Relaxed structures from a DFT study of the etch step *WCl4 + *Cl → WCl5(g) (the W is an adatom, and takes Cl from the terrace) on W(110) with 3.5 Cl per nm² on its terrace

They can include metastable forms and reference structures, such as a clean host or a free molecule. Learned potentials proposed many of the starting structures, and made any amorphous part.

A slab (Cl8W65), relaxed in r2SCAN+rVV10 with the first 32 atoms held:
73
Lattice="10.9511 0 0 -3.6504 10.3248 0 0 0 22.5" pbc="T T F"
W 0.913 1.291 6
W 3.65 1.291 6
W 6.388 1.291 6
W 9.126 1.291 6
W 0 3.872 6
W 2.738 3.872 6
W 5.475 3.872 6
W 8.213 3.872 6
W -0.913 6.453 6
W 1.825 6.453 6
W 4.563 6.453 6
W 7.301 6.453 6
W -1.825 9.034 6
W 0.913 9.034 6
W 3.65 9.034 6
W 6.388 9.034 6
W 0 0 8.235
W 2.738 0 8.235
W 5.476 0 8.235
W 8.213 0 8.235
W -0.913 2.581 8.235
W 1.825 2.581 8.235
W 4.563 2.581 8.235
W 7.301 2.581 8.235
W -1.825 5.162 8.235
W 0.913 5.162 8.235
W 3.65 5.162 8.235
W 6.388 5.162 8.235
W -2.738 7.744 8.235
W 0 7.744 8.235
W 2.738 7.744 8.235
W 5.475 7.744 8.235
W -0.023 3.842 10.438
W 0.928 1.279 10.46
W 3.65 1.298 10.478
W 6.379 1.31 10.487
W 9.135 1.275 10.488
W 2.743 3.883 10.482
W 5.459 3.895 10.497
W 8.2 3.872 10.478
W -0.913 6.441 10.475
W 1.825 6.46 10.475
W 4.549 6.458 10.501
W 7.301 6.454 10.469
W -1.827 9.03 10.462
W 0.931 9.034 10.484
W 3.663 9.045 10.469
W 6.397 9.024 10.478
W 5.544 0.004 12.631
W 8.168 0.042 12.622
W 7.369 2.544 12.644
W 1.815 2.569 12.603
W 9.978 2.579 12.597
W 0.871 5.117 12.63
W -2.671 7.714 12.603
W 5.534 7.717 12.642
W -0.89 10.311 12.623
W 4.485 2.625 12.731
W 6.348 5.2 12.664
W 9.113 5.184 12.659
W 0.008 7.757 12.691
W -3.565 10.296 12.72
W 3.541 5.188 12.767
W 2.747 7.789 12.764
Cl 0.397 1.768 14.547
Cl 6.152 3.519 14.548
Cl 5.815 9.408 14.522
Cl 4.207 0.821 14.561
W 1.53 6.457 14.748
Cl -0.417 4.871 14.883
Cl -0.272 7.959 15.222
Cl 3.313 4.983 15.349
Cl 3.027 8.212 15.301

A slab (Cl8W65), relaxed in r2SCAN+rVV10 with the first 32 atoms held:
73
Lattice="10.9511 0 0 -3.6504 10.3248 0 0 0 22.5" pbc="T T F"
W 0.913 1.291 6
W 3.65 1.291 6
W 6.388 1.291 6
W 9.126 1.291 6
W 0 3.872 6
W 2.738 3.872 6
W 5.475 3.872 6
W 8.213 3.872 6
W -0.913 6.453 6
W 1.825 6.453 6
W 4.563 6.453 6
W 7.301 6.453 6
W -1.825 9.034 6
W 0.913 9.034 6
W 3.65 9.034 6
W 6.388 9.034 6
W 0 0 8.235
W 2.738 0 8.235
W 5.476 0 8.235
W 8.213 0 8.235
W -0.913 2.581 8.235
W 1.825 2.581 8.235
W 4.563 2.581 8.235
W 7.301 2.581 8.235
W -1.825 5.162 8.235
W 0.913 5.162 8.235
W 3.65 5.162 8.235
W 6.388 5.162 8.235
W -2.738 7.744 8.235
W 0 7.744 8.235
W 2.738 7.744 8.235
W 5.475 7.744 8.235
W 3.63 1.26 10.445
W 0.905 1.293 10.461
W 6.38 1.286 10.482
W 9.124 1.283 10.471
W 0.009 3.87 10.478
W 2.748 3.877 10.486
W 5.482 3.873 10.473
W 8.204 3.883 10.484
W -0.883 6.447 10.483
W 1.854 6.445 10.497
W 4.581 6.435 10.495
W 7.311 6.466 10.451
W -1.836 9.034 10.477
W 0.919 9.028 10.478
W 3.657 9.036 10.478
W 6.373 9.038 10.472
W 8.165 0.045 12.634
W 4.538 2.526 12.642
W -0.919 2.619 12.612
W 1.816 2.555 12.611
W -1.828 5.221 12.624
W -2.695 7.714 12.583
W 2.758 7.719 12.648
W -0.044 7.789 12.642
W 5.485 7.763 12.637
W -0.91 10.249 12.616
W 10.932 0.029 12.701
W 7.324 2.589 12.7
W 0.981 5.096 12.741
W 1.859 10.317 12.664
W 3.71 5.074 12.755
W 6.437 5.218 12.752
Cl 1.531 0.919 14.571
Cl -0.616 4.253 14.577
Cl 1.268 6.971 14.558
Cl 5.732 9.432 14.596
W 5.593 3.671 14.741
Cl 4.744 1.294 14.894
Cl 7.602 2.496 15.245
Cl 3.584 4.813 15.333
Cl 6.659 5.758 15.274

A slab (Cl8W65), relaxed in r2SCAN+rVV10 with the first 32 atoms held:
73
Lattice="10.9511 0 0 -3.6504 10.3248 0 0 0 22.5" pbc="T T F"
W 0.913 1.291 6
W 3.65 1.291 6
W 6.388 1.291 6
W 9.126 1.291 6
W 0 3.872 6
W 2.738 3.872 6
W 5.475 3.872 6
W 8.213 3.872 6
W -0.913 6.453 6
W 1.825 6.453 6
W 4.563 6.453 6
W 7.301 6.453 6
W -1.825 9.034 6
W 0.913 9.034 6
W 3.65 9.034 6
W 6.388 9.034 6
W 0 0 8.235
W 2.738 0 8.235
W 5.476 0 8.235
W 8.213 0 8.235
W -0.913 2.581 8.235
W 1.825 2.581 8.235
W 4.563 2.581 8.235
W 7.301 2.581 8.235
W -1.825 5.162 8.235
W 0.913 5.162 8.235
W 3.65 5.162 8.235
W 6.388 5.162 8.235
W -2.738 7.744 8.235
W 0 7.744 8.235
W 2.738 7.744 8.235
W 5.475 7.744 8.235
W -0.007 3.869 10.445
W 3.658 9.056 10.416
W 0.913 1.283 10.469
W 3.645 1.292 10.482
W 6.374 1.302 10.491
W 9.127 1.294 10.473
W 2.729 3.879 10.497
W 5.456 3.887 10.513
W 8.201 3.876 10.47
W -0.904 6.448 10.481
W 1.82 6.452 10.479
W 4.56 6.454 10.501
W 7.301 6.467 10.471
W -1.812 9.025 10.47
W 0.916 9.034 10.489
W 6.394 9.035 10.482
W 2.701 0.03 12.636
W 8.181 0.002 12.641
W 1.805 2.587 12.601
W 7.322 2.585 12.626
W 9.996 2.575 12.614
W 9.118 5.126 12.587
W 8.22 7.709 12.648
W 2.74 7.779 12.646
W 5.425 7.78 12.626
W -3.575 10.305 12.637
W 1.898 10.304 12.636
W 4.484 2.63 12.733
W 0.86 5.104 12.729
W 6.403 5.183 12.694
W -0.02 7.704 12.746
W 3.547 5.201 12.787
Cl 4.233 0.768 14.558
Cl 9.719 0.849 14.556
Cl 6.168 3.437 14.588
Cl 6.673 7.037 14.616
W 1.925 6.8 14.854
Cl 0.56 4.81 15.15
Cl -0.189 7.913 15.225
Cl 3.711 5.256 15.284
Cl 2.943 8.325 16.224

A slab (Cl8W65, net moment 0.4 μB), relaxed in r2SCAN+rVV10 with the first 32 atoms held:
73
Lattice="10.9511 0 0 -3.6504 10.3248 0 0 0 25" pbc="T T F"
W 0.913 1.291 6
W 3.65 1.291 6
W 6.388 1.291 6
W 9.126 1.291 6
W 0 3.872 6
W 2.738 3.872 6
W 5.475 3.872 6
W 8.213 3.872 6
W -0.913 6.453 6
W 1.825 6.453 6
W 4.563 6.453 6
W 7.301 6.453 6
W -1.825 9.034 6
W 0.913 9.034 6
W 3.65 9.034 6
W 6.388 9.034 6
W 0 0 8.235
W 2.738 0 8.235
W 5.476 0 8.235
W 8.213 0 8.235
W -0.913 2.581 8.235
W 1.825 2.581 8.235
W 4.563 2.581 8.235
W 7.301 2.581 8.235
W -1.825 5.162 8.235
W 0.913 5.162 8.235
W 3.65 5.162 8.235
W 6.388 5.162 8.235
W -2.738 7.744 8.235
W 0 7.744 8.235
W 2.738 7.744 8.235
W 5.475 7.744 8.235
W -0.022 3.843 10.439
W 0.928 1.279 10.461
W 3.65 1.298 10.478
W 6.38 1.31 10.487
W 9.135 1.275 10.488
W 2.743 3.884 10.482
W 5.459 3.895 10.498
W 8.199 3.872 10.479
W -0.913 6.44 10.475
W 1.825 6.46 10.476
W 4.549 6.458 10.501
W 7.301 6.454 10.468
W -1.827 9.03 10.462
W 0.931 9.033 10.485
W 3.663 9.045 10.469
W 6.397 9.023 10.478
W 5.544 0.003 12.631
W 8.168 0.042 12.623
W 7.369 2.544 12.645
W 1.815 2.57 12.603
W 9.978 2.579 12.599
W 0.871 5.118 12.631
W -2.671 7.714 12.602
W 5.533 7.717 12.642
W -0.891 10.309 12.622
W 4.485 2.625 12.73
W 6.348 5.201 12.663
W 9.113 5.183 12.659
W 0.007 7.757 12.691
W -3.566 10.296 12.719
W 3.54 5.188 12.77
W 2.749 7.79 12.763
Cl 0.398 1.767 14.547
Cl 6.153 3.519 14.548
Cl 5.815 9.405 14.523
Cl 4.204 0.823 14.559
W 1.531 6.455 14.756
Cl -0.413 4.867 14.888
Cl -0.271 7.96 15.22
Cl 3.322 4.988 15.349
Cl 3.023 8.215 15.301

A slab (Cl3W64), relaxed in r2SCAN+rVV10 with the first 32 atoms held:
67
Lattice="10.9511 0 0 -3.6504 10.3248 0 0 0 25" pbc="T T F"
W 0.913 1.291 6
W 3.65 1.291 6
W 6.388 1.291 6
W 9.126 1.291 6
W 0 3.872 6
W 2.738 3.872 6
W 5.475 3.872 6
W 8.213 3.872 6
W -0.913 6.453 6
W 1.825 6.453 6
W 4.563 6.453 6
W 7.301 6.453 6
W -1.825 9.034 6
W 0.913 9.034 6
W 3.65 9.034 6
W 6.388 9.034 6
W 0 0 8.235
W 2.738 0 8.235
W 5.476 0 8.235
W 8.213 0 8.235
W -0.913 2.581 8.235
W 1.825 2.581 8.235
W 4.563 2.581 8.235
W 7.301 2.581 8.235
W -1.825 5.162 8.235
W 0.913 5.162 8.235
W 3.65 5.162 8.235
W 6.388 5.162 8.235
W -2.738 7.744 8.235
W 0 7.744 8.235
W 2.738 7.744 8.235
W 5.475 7.744 8.235
W 0.922 1.29 10.468
W 3.647 1.289 10.49
W 6.378 1.297 10.499
W 9.126 1.284 10.478
W -0.002 3.869 10.468
W 2.742 3.869 10.485
W 5.476 3.876 10.49
W 8.206 3.873 10.48
W 4.567 6.444 10.468
W -0.913 6.453 10.479
W 1.827 6.456 10.468
W 7.296 6.465 10.47
W -1.838 9.035 10.47
W 0.909 9.041 10.48
W 3.657 9.037 10.478
W 6.385 9.036 10.49
W 1.779 2.621 12.63
W 10.027 2.605 12.629
W -1.817 5.165 12.625
W 0.915 5.161 12.643
W 3.598 5.192 12.63
W -2.691 7.711 12.624
W 0.001 7.736 12.626
W 2.711 7.747 12.629
W 0.043 0.006 12.667
W 2.696 0.006 12.667
W 8.155 0.041 12.672
W 7.375 2.547 12.66
W 4.506 2.621 12.725
W 6.369 5.2 12.667
W 5.485 7.7 12.667
W 1.882 10.266 12.66
Cl 5.829 9.43 14.546
Cl 4.188 0.787 14.562
Cl 6.13 3.533 14.562

A slab (Cl3W64), relaxed in r2SCAN+rVV10 with the first 32 atoms held:
67
Lattice="10.9511 0 0 -3.6504 10.3248 0 0 0 25" pbc="T T F"
W 0.913 1.291 6
W 3.65 1.291 6
W 6.388 1.291 6
W 9.126 1.291 6
W 0 3.872 6
W 2.738 3.872 6
W 5.475 3.872 6
W 8.213 3.872 6
W -0.913 6.453 6
W 1.825 6.453 6
W 4.563 6.453 6
W 7.301 6.453 6
W -1.825 9.034 6
W 0.913 9.034 6
W 3.65 9.034 6
W 6.388 9.034 6
W 0 0 8.235
W 2.738 0 8.235
W 5.476 0 8.235
W 8.213 0 8.235
W -0.913 2.581 8.235
W 1.825 2.581 8.235
W 4.563 2.581 8.235
W 7.301 2.581 8.235
W -1.825 5.162 8.235
W 0.913 5.162 8.235
W 3.65 5.162 8.235
W 6.388 5.162 8.235
W -2.738 7.744 8.235
W 0 7.744 8.235
W 2.738 7.744 8.235
W 5.475 7.744 8.235
W 0.925 1.282 10.458
W 3.653 1.284 10.485
W 6.401 1.292 10.463
W 9.133 1.285 10.488
W 0.008 3.867 10.488
W 2.735 3.87 10.485
W 5.474 3.875 10.477
W 8.215 3.871 10.463
W -0.909 6.44 10.463
W 1.825 6.448 10.49
W 4.574 6.445 10.458
W 7.298 6.454 10.477
W -1.818 9.034 10.485
W 0.911 9.035 10.48
W 3.655 9.036 10.49
W 6.389 9.037 10.485
W 4.617 2.565 12.616
W 7.314 2.575 12.63
W 10.03 2.587 12.618
W -1.815 5.152 12.63
W 6.389 5.161 12.637
W -2.704 7.698 12.616
W 2.781 7.713 12.608
W 2.674 0.045 12.668
W 8.156 0.023 12.675
W 1.853 2.554 12.662
W 3.688 5.15 12.669
W 0.872 5.209 12.675
W 0.027 7.715 12.673
W 5.5 7.713 12.669
W -3.616 10.308 12.662
W 1.862 10.309 12.673
Cl 2.155 4.277 14.571
Cl 0.33 9.446 14.554
Cl 5.811 9.448 14.572

A slab (Cl3W64), relaxed in r2SCAN+rVV10 with the first 32 atoms held:
67
Lattice="10.9511 0 0 -3.6504 10.3248 0 0 0 25" pbc="T T F"
W 0.913 1.291 6
W 3.65 1.291 6
W 6.388 1.291 6
W 9.126 1.291 6
W 0 3.872 6
W 2.738 3.872 6
W 5.475 3.872 6
W 8.213 3.872 6
W -0.913 6.453 6
W 1.825 6.453 6
W 4.563 6.453 6
W 7.301 6.453 6
W -1.825 9.034 6
W 0.913 9.034 6
W 3.65 9.034 6
W 6.388 9.034 6
W 0 0 8.235
W 2.738 0 8.235
W 5.476 0 8.235
W 8.213 0 8.235
W -0.913 2.581 8.235
W 1.825 2.581 8.235
W 4.563 2.581 8.235
W 7.301 2.581 8.235
W -1.825 5.162 8.235
W 0.913 5.162 8.235
W 3.65 5.162 8.235
W 6.388 5.162 8.235
W -2.738 7.744 8.235
W 0 7.744 8.235
W 2.738 7.744 8.235
W 5.475 7.744 8.235
W 0.913 1.279 10.467
W 3.646 1.292 10.478
W 6.393 1.279 10.468
W 9.122 1.302 10.47
W 0.006 3.873 10.491
W 2.737 3.875 10.486
W 5.483 3.875 10.479
W 8.213 3.876 10.483
W 1.822 6.446 10.478
W 7.305 6.448 10.482
W -0.901 6.455 10.464
W 4.571 6.458 10.476
W -1.826 9.03 10.47
W 0.913 9.028 10.472
W 3.652 9.032 10.492
W 6.379 9.033 10.481
W 0.023 -0.001 12.626
W 2.746 0.008 12.639
W 5.437 0.032 12.633
W -0.88 2.534 12.616
W 4.595 2.546 12.62
W 0.017 7.75 12.631
W -2.736 7.767 12.623
W 8.213 0.04 12.675
W 7.316 2.543 12.676
W 1.835 2.557 12.681
W 3.682 5.128 12.653
W -1.792 5.151 12.665
W 0.847 5.194 12.667
W 6.316 5.192 12.668
W 5.537 7.708 12.662
W 2.71 7.77 12.65
Cl 7.637 4.276 14.549
Cl 2.161 4.29 14.562
Cl 4.231 8.637 14.555

A slab (Cl8W65, net moment 0.7 μB), relaxed in r2SCAN+rVV10 with the first 32 atoms held:
73
Lattice="10.9511 0 0 -3.6504 10.3248 0 0 0 25" pbc="T T F"
W 0.913 1.291 6
W 3.65 1.291 6
W 6.388 1.291 6
W 9.126 1.291 6
W 0 3.872 6
W 2.738 3.872 6
W 5.475 3.872 6
W 8.213 3.872 6
W -0.913 6.453 6
W 1.825 6.453 6
W 4.563 6.453 6
W 7.301 6.453 6
W -1.825 9.034 6
W 0.913 9.034 6
W 3.65 9.034 6
W 6.388 9.034 6
W 0 0 8.235
W 2.738 0 8.235
W 5.476 0 8.235
W 8.213 0 8.235
W -0.913 2.581 8.235
W 1.825 2.581 8.235
W 4.563 2.581 8.235
W 7.301 2.581 8.235
W -1.825 5.162 8.235
W 0.913 5.162 8.235
W 3.65 5.162 8.235
W 6.388 5.162 8.235
W -2.738 7.744 8.235
W 0 7.744 8.235
W 2.738 7.744 8.235
W 5.475 7.744 8.235
W 3.659 1.276 10.444
W 0.903 1.289 10.471
W 6.378 1.296 10.497
W 9.116 1.294 10.469
W 0.003 3.867 10.478
W 2.751 3.857 10.482
W 5.48 3.866 10.477
W 8.21 3.881 10.49
W 1.852 6.431 10.463
W 4.574 6.444 10.483
W -0.903 6.455 10.485
W 7.325 6.473 10.451
W -1.814 9.042 10.478
W 0.924 9.02 10.473
W 3.652 9.034 10.478
W 6.395 9.043 10.485
W 10.875 0.066 12.65
W 1.843 2.557 12.587
W -1.809 5.181 12.65
W 0.044 7.682 12.61
W 5.462 7.77 12.605
W -0.884 10.278 12.594
W 1.769 10.295 12.64
W 4.535 2.521 12.716
W -0.871 2.573 12.652
W 0.944 5.135 12.656
W 3.675 5.135 12.749
W 6.431 5.157 12.689
W -2.683 7.69 12.708
W 2.772 7.713 12.657
W 4.585 10.294 12.652
W 7.272 2.602 12.753
Cl -2.344 9.557 14.53
Cl -0.586 4.284 14.594
Cl 6.653 6.951 14.565
Cl 3.031 9.442 14.585
W 5.633 3.989 14.895
Cl 4.195 2.122 15.146
Cl 7.481 2.415 15.181
Cl 3.652 5.364 15.206
Cl 6.285 4.734 17.011

A slab (Cl8W65, net moment 0.7 μB), relaxed in r2SCAN+rVV10 with the first 32 atoms held:
73
Lattice="10.9511 0 0 -3.6504 10.3248 0 0 0 25" pbc="T T F"
W 0.913 1.291 6
W 3.65 1.291 6
W 6.388 1.291 6
W 9.126 1.291 6
W 0 3.872 6
W 2.738 3.872 6
W 5.475 3.872 6
W 8.213 3.872 6
W -0.913 6.453 6
W 1.825 6.453 6
W 4.563 6.453 6
W 7.301 6.453 6
W -1.825 9.034 6
W 0.913 9.034 6
W 3.65 9.034 6
W 6.388 9.034 6
W 0 0 8.235
W 2.738 0 8.235
W 5.476 0 8.235
W 8.213 0 8.235
W -0.913 2.581 8.235
W 1.825 2.581 8.235
W 4.563 2.581 8.235
W 7.301 2.581 8.235
W -1.825 5.162 8.235
W 0.913 5.162 8.235
W 3.65 5.162 8.235
W 6.388 5.162 8.235
W -2.738 7.744 8.235
W 0 7.744 8.235
W 2.738 7.744 8.235
W 5.475 7.744 8.235
W 3.655 1.282 10.442
W 7.319 6.48 10.447
W 0.901 1.292 10.478
W 6.377 1.298 10.497
W 9.107 1.299 10.469
W 0.005 3.864 10.476
W 2.751 3.858 10.495
W 5.48 3.865 10.476
W 8.208 3.879 10.472
W 1.843 6.435 10.473
W 4.575 6.446 10.483
W -0.906 6.457 10.479
W -1.813 9.044 10.477
W 0.923 9.021 10.474
W 3.649 9.036 10.477
W 6.396 9.04 10.485
W 10.87 0.033 12.63
W 1.853 2.539 12.613
W -1.801 5.168 12.601
W 0.032 7.657 12.621
W 5.454 7.773 12.611
W -0.895 10.289 12.593
W 1.756 10.301 12.635
W 4.591 10.299 12.644
W 4.536 2.529 12.721
W -0.92 2.604 12.655
W 3.702 5.15 12.742
W 0.898 5.164 12.66
W 6.431 5.168 12.683
W -2.697 7.709 12.725
W 2.775 7.708 12.659
W 7.304 2.632 12.757
Cl -2.343 9.568 14.538
Cl 0.629 3.411 14.586
Cl 6.652 6.944 14.569
Cl 3.021 9.456 14.578
W 5.652 3.988 14.897
Cl 4.275 2.086 15.155
Cl 7.544 2.459 15.183
Cl 3.651 5.343 15.199
Cl 6.266 4.725 17.028

A slab (Cl8W65, net moment 0.7 μB), relaxed in r2SCAN+rVV10 with the first 32 atoms held:
73
Lattice="10.9511 0 0 -3.6504 10.3248 0 0 0 25" pbc="T T F"
W 0.913 1.291 6
W 3.65 1.291 6
W 6.388 1.291 6
W 9.126 1.291 6
W 0 3.872 6
W 2.738 3.872 6
W 5.475 3.872 6
W 8.213 3.872 6
W -0.913 6.453 6
W 1.825 6.453 6
W 4.563 6.453 6
W 7.301 6.453 6
W -1.825 9.034 6
W 0.913 9.034 6
W 3.65 9.034 6
W 6.388 9.034 6
W 0 0 8.235
W 2.738 0 8.235
W 5.476 0 8.235
W 8.213 0 8.235
W -0.913 2.581 8.235
W 1.825 2.581 8.235
W 4.563 2.581 8.235
W 7.301 2.581 8.235
W -1.825 5.162 8.235
W 0.913 5.162 8.235
W 3.65 5.162 8.235
W 6.388 5.162 8.235
W -2.738 7.744 8.235
W 0 7.744 8.235
W 2.738 7.744 8.235
W 5.475 7.744 8.235
W 3.646 1.286 10.446
W 7.317 6.475 10.45
W 0.904 1.29 10.468
W 6.374 1.3 10.497
W 9.114 1.296 10.468
W 0.004 3.871 10.482
W 2.75 3.86 10.485
W 5.477 3.871 10.485
W 8.207 3.883 10.49
W 1.849 6.432 10.462
W 4.572 6.446 10.485
W -0.907 6.456 10.486
W -1.809 9.039 10.47
W 0.919 9.02 10.478
W 3.648 9.031 10.473
W 6.393 9.043 10.474
W 10.882 0.055 12.616
W 1.833 2.525 12.61
W -1.824 5.164 12.635
W 0.049 7.687 12.627
W 5.477 7.785 12.605
W -0.944 10.301 12.606
W 1.79 10.316 12.614
W 4.525 2.524 12.718
W -0.892 2.578 12.658
W 0.939 5.14 12.655
W 6.427 5.159 12.703
W -2.717 7.737 12.69
W 2.762 7.725 12.656
W 4.577 10.303 12.655
W 7.262 2.611 12.756
W 3.66 5.146 12.762
Cl -0.582 4.3 14.594
Cl 6.681 7.05 14.574
Cl -1.125 8.666 14.579
Cl 3.022 9.438 14.582
W 5.657 3.974 14.909
Cl 4.195 2.124 15.146
Cl 7.492 2.392 15.184
Cl 3.677 5.36 15.225
Cl 6.397 4.804 16.953

A slab (Cl8W65, net moment 0.6 μB), relaxed in r2SCAN+rVV10 with the first 32 atoms held:
73
Lattice="10.9511 0 0 -3.6504 10.3248 0 0 0 25" pbc="T T F"
W 0.913 1.291 6
W 3.65 1.291 6
W 6.388 1.291 6
W 9.126 1.291 6
W 0 3.872 6
W 2.738 3.872 6
W 5.475 3.872 6
W 8.213 3.872 6
W -0.913 6.453 6
W 1.825 6.453 6
W 4.563 6.453 6
W 7.301 6.453 6
W -1.825 9.034 6
W 0.913 9.034 6
W 3.65 9.034 6
W 6.388 9.034 6
W 0 0 8.235
W 2.738 0 8.235
W 5.476 0 8.235
W 8.213 0 8.235
W -0.913 2.581 8.235
W 1.825 2.581 8.235
W 4.563 2.581 8.235
W 7.301 2.581 8.235
W -1.825 5.162 8.235
W 0.913 5.162 8.235
W 3.65 5.162 8.235
W 6.388 5.162 8.235
W -2.738 7.744 8.235
W 0 7.744 8.235
W 2.738 7.744 8.235
W 5.475 7.744 8.235
W 0.899 1.292 10.47
W 3.648 1.274 10.458
W 6.376 1.297 10.498
W 9.117 1.304 10.487
W 0.002 3.865 10.476
W 2.763 3.85 10.47
W 5.479 3.866 10.469
W 8.202 3.876 10.474
W -0.902 6.449 10.472
W 1.839 6.436 10.463
W 4.578 6.452 10.482
W 7.319 6.481 10.46
W -1.817 9.037 10.479
W 0.94 9.022 10.465
W 3.663 9.031 10.498
W 6.386 9.037 10.463
W 1.799 2.536 12.623
W 9.993 2.642 12.649
W 0.963 5.139 12.597
W -1.75 5.151 12.631
W -2.738 7.816 12.619
W -0.879 10.271 12.574
W 1.784 10.306 12.647
W 4.575 10.299 12.637
W 4.527 2.517 12.736
W 3.663 5.121 12.707
W 6.419 5.193 12.662
W 0.03 7.709 12.655
W 2.748 7.69 12.654
W 5.501 7.722 12.684
W 7.303 10.303 12.654
W 7.267 2.63 12.764
Cl -1.453 6.845 14.549
Cl 0.293 1.699 14.579
Cl 3.096 9.4 14.564
Cl 6.237 6.534 14.844
W 5.46 4.066 14.858
Cl 3.343 5.25 15.14
Cl 4.237 2.017 15.151
Cl 7.442 2.638 15.194
Cl 5.658 4.339 17.214

A slab (Cl8W65, net moment 0.7 μB), relaxed in r2SCAN+rVV10 with the first 32 atoms held:
73
Lattice="10.9511 0 0 -3.6504 10.3248 0 0 0 25" pbc="T T F"
W 0.913 1.291 6
W 3.65 1.291 6
W 6.388 1.291 6
W 9.126 1.291 6
W 0 3.872 6
W 2.738 3.872 6
W 5.475 3.872 6
W 8.213 3.872 6
W -0.913 6.453 6
W 1.825 6.453 6
W 4.563 6.453 6
W 7.301 6.453 6
W -1.825 9.034 6
W 0.913 9.034 6
W 3.65 9.034 6
W 6.388 9.034 6
W 0 0 8.235
W 2.738 0 8.235
W 5.476 0 8.235
W 8.213 0 8.235
W -0.913 2.581 8.235
W 1.825 2.581 8.235
W 4.563 2.581 8.235
W 7.301 2.581 8.235
W -1.825 5.162 8.235
W 0.913 5.162 8.235
W 3.65 5.162 8.235
W 6.388 5.162 8.235
W -2.738 7.744 8.235
W 0 7.744 8.235
W 2.738 7.744 8.235
W 5.475 7.744 8.235
W 3.636 1.268 10.449
W 7.303 6.458 10.446
W 0.906 1.283 10.474
W 6.375 1.292 10.489
W 9.117 1.3 10.468
W 0.002 3.875 10.473
W 2.746 3.866 10.485
W 5.477 3.87 10.486
W 8.2 3.882 10.498
W 1.853 6.438 10.462
W 4.578 6.445 10.485
W -0.898 6.451 10.478
W -1.825 9.018 10.47
W 0.912 9.027 10.487
W 3.653 9.031 10.482
W 6.386 9.042 10.468
W 10.877 0.046 12.616
W 1.786 2.565 12.605
W -1.828 5.199 12.614
W 0.07 7.716 12.627
W -2.725 7.779 12.605
W 5.531 7.755 12.61
W 1.824 10.323 12.635
W 4.578 2.545 12.703
W -0.886 2.575 12.654
W 0.937 5.144 12.657
W 6.43 5.219 12.72
W 2.768 7.726 12.655
W -0.897 10.308 12.69
W 4.573 10.307 12.658
W 7.259 2.607 12.756
W 3.669 5.158 12.761
Cl 2.883 1.678 14.576
Cl -0.592 4.329 14.583
Cl -1.25 8.496 14.579
Cl 3.052 9.441 14.595
W 5.44 3.665 14.909
Cl 6.701 5.658 15.147
Cl 7.542 2.461 15.183
Cl 3.475 5.072 15.225
Cl 4.905 2.701 16.959

A slab (Cl8W65, net moment 0.7 μB), relaxed in r2SCAN+rVV10 with the first 32 atoms held:
73
Lattice="10.9511 0 0 -3.6504 10.3248 0 0 0 25" pbc="T T F"
W 0.913 1.291 6
W 3.65 1.291 6
W 6.388 1.291 6
W 9.126 1.291 6
W 0 3.872 6
W 2.738 3.872 6
W 5.475 3.872 6
W 8.213 3.872 6
W -0.913 6.453 6
W 1.825 6.453 6
W 4.563 6.453 6
W 7.301 6.453 6
W -1.825 9.034 6
W 0.913 9.034 6
W 3.65 9.034 6
W 6.388 9.034 6
W 0 0 8.235
W 2.738 0 8.235
W 5.476 0 8.235
W 8.213 0 8.235
W -0.913 2.581 8.235
W 1.825 2.581 8.235
W 4.563 2.581 8.235
W 7.301 2.581 8.235
W -1.825 5.162 8.235
W 0.913 5.162 8.235
W 3.65 5.162 8.235
W 6.388 5.162 8.235
W -2.738 7.744 8.235
W 0 7.744 8.235
W 2.738 7.744 8.235
W 5.475 7.744 8.235
W 3.647 1.293 10.444
W 0.909 1.291 10.473
W 6.377 1.303 10.495
W 9.118 1.301 10.477
W 0.01 3.866 10.475
W 2.761 3.856 10.481
W 5.48 3.868 10.485
W 8.209 3.883 10.482
W 1.838 6.43 10.472
W 4.57 6.443 10.487
W -0.914 6.457 10.483
W 7.312 6.478 10.45
W -1.815 9.041 10.471
W 0.919 9.017 10.479
W 3.646 9.03 10.476
W 6.389 9.031 10.462
W 10.89 0.031 12.635
W 1.803 2.53 12.636
W -1.764 5.129 12.615
W 0.925 5.167 12.616
W 5.477 7.777 12.605
W -0.901 10.281 12.585
W 1.784 10.32 12.614
W 4.565 10.295 12.636
W 4.513 2.525 12.719
W 10.007 2.62 12.653
W 6.435 5.17 12.703
W 0.04 7.671 12.654
W 2.756 7.72 12.671
W -2.735 7.765 12.691
W 7.286 2.625 12.773
W 3.674 5.151 12.752
Cl 0.31 1.693 14.611
Cl 6.691 6.995 14.566
Cl -1.151 8.687 14.583
Cl 3.034 9.445 14.572
W 5.642 3.958 14.902
Cl 4.208 2.092 15.148
Cl 7.501 2.406 15.202
Cl 3.666 5.353 15.213
Cl 6.326 4.766 16.978
